Relaxed structures: P4/mmm MnAl(001) on Pm-3m TaIr3(100)

2 cells of MnAl(001) on 1 of TaIr3(100), with [1-10] along [010]; the film is strained by −1.5% and −1.5% in the plane and +1.7% along its normal. The learned potential PET-MAD placed the film on the substrate, for up to three pairs of terminations. DFT then relaxed up to 6 Å on each side of the interface, with the rest of the substrate held and the rest of the film rigid, and the same atoms of each slab alone.

The interface (8 Al, 9 Ir, 8 Mn and 3 Ta atoms), relaxed in r2SCAN+rVV10:
28
Lattice="3.886 0 0 0 3.886 0 0 0 38.4" pbc="T T F"
Ir 1.945 1.939 7.228
Ta 0.005 3.884 7.232
Ir 0.002 1.939 9.111
Ir 1.945 3.885 9.111
Ir 1.942 1.942 11.072
Ta 0.001 3.885 11.118
Ir 1.944 0 12.998
Ir 0.001 1.943 12.998
Ta 0.002 0.001 15.004
Ir 1.945 1.944 14.953
Ir 1.945 0.002 16.848
Ir 0.002 1.945 16.848
Mn 0.003 0.003 18.683
Mn 1.946 1.946 18.676
Al 1.947 0.005 20.596
Al 0.004 1.948 20.596
Mn 0.004 0.006 22.435
Mn 1.947 1.948 22.422
Al 1.947 0.006 24.24
Al 0.004 1.949 24.24
Mn 0.004 0.006 26.03
Mn 1.947 1.949 26.03
Al 1.947 0.006 27.82
Al 0.004 1.949 27.82
Mn 0.004 0.006 29.609
Mn 1.947 1.949 29.609
Al 1.947 0.006 31.399
Al 0.004 1.949 31.399

The strained slab of P4/mmm MnAl(001) alone (8 Al and 8 Mn atoms), relaxed in r2SCAN+rVV10:
16
Lattice="3.886 0 0 0 3.886 0 0 0 25.6" pbc="T T F"
Mn 0.004 0.004 6.526
Mn 1.947 1.947 6.526
Al 1.947 0.004 8.335
Al 0.004 1.947 8.335
Mn 0.004 0.004 10.116
Mn 1.947 1.947 10.116
Al 1.947 0.004 11.905
Al 0.004 1.947 11.905
Mn 0.004 0.004 13.695
Mn 1.947 1.947 13.695
Al 1.947 0.004 15.485
Al 0.004 1.947 15.485
Mn 0.004 0.004 17.274
Mn 1.947 1.947 17.274
Al 1.947 0.004 19.064
Al 0.004 1.947 19.064

The interface (8 Al, 9 Ir, 8 Mn and 3 Ta atoms), relaxed in r2SCAN+rVV10:
28
Lattice="3.886 0 0 0 3.886 0 0 0 38.4" pbc="T T F"
Ir 0.003 1.944 7.15
Ir 1.947 3.883 7.15
Ta 0.002 0.001 8.937
Ir 1.942 1.941 8.979
Ir 1.943 0 10.951
Ir 0 1.941 10.95
Ta 0 3.885 12.837
Ir 1.943 1.942 12.879
Ir 0 1.942 14.828
Ir 1.943 3.885 14.828
Ta 0 3.885 16.654
Ir 1.943 1.942 16.795
Mn 0 1.942 18.736
Mn 1.943 3.885 18.736
Al 1.943 1.942 20.633
Al 3.886 3.885 20.632
Mn 3.885 1.942 22.456
Mn 1.942 3.885 22.456
Al 1.942 1.942 24.28
Al 3.885 3.885 24.28
Mn 3.885 1.942 26.07
Mn 1.942 3.885 26.07
Al 1.942 1.942 27.859
Al 3.885 3.885 27.859
Mn 3.885 1.942 29.649
Mn 1.942 3.885 29.649
Al 1.942 1.942 31.439
Al 3.885 3.885 31.439

The interface (8 Al, 9 Ir, 8 Mn and 3 Ta atoms), relaxed in r2SCAN+rVV10:
28
Lattice="3.886 0 0 0 3.886 0 0 0 38.4" pbc="T T F"
Ir 1.945 1.939 7.244
Ta 0.005 3.884 7.249
Ir 0.002 1.939 9.127
Ir 1.945 3.885 9.127
Ir 1.942 1.942 11.088
Ta 0.001 3.885 11.135
Ir 3.886 1.942 13.032
Ir 1.943 3.885 13.032
Ir 1.942 1.942 14.978
Ta 3.886 3.886 15.022
Ir 3.885 1.942 16.905
Ir 1.942 3.885 16.905
Al 1.943 1.942 18.62
Al 0 3.885 18.629
Mn 0 1.941 20.413
Mn 1.943 3.884 20.413
Al 1.943 1.941 22.211
Al 0 3.884 22.212
Mn 0 1.941 24.028
Mn 1.943 3.884 24.028
Al 1.943 1.941 25.818
Al 0 3.884 25.818
Mn 0 1.941 27.608
Mn 1.943 3.884 27.608
Al 1.943 1.941 29.397
Al 0 3.884 29.397
Mn 0 1.941 31.187
Mn 1.943 3.884 31.187

The strained slab of P4/mmm MnAl(001) alone (8 Al and 8 Mn atoms), relaxed in r2SCAN+rVV10:
16
Lattice="3.886 0 0 0 3.886 0 0 0 25.6" pbc="T T F"
Al 0.002 0 6.606
Al 1.945 1.943 6.606
Mn 1.944 0 8.314
Mn 0.002 1.943 8.314
Al 0.002 0 10.118
Al 1.945 1.943 10.118
Mn 1.945 0 11.905
Mn 0.002 1.943 11.905
Al 0.002 0 13.695
Al 1.945 1.943 13.695
Mn 1.945 0 15.485
Mn 0.002 1.943 15.485
Al 0.002 0 17.274
Al 1.945 1.943 17.274
Mn 1.945 0 19.064
Mn 0.002 1.943 19.064
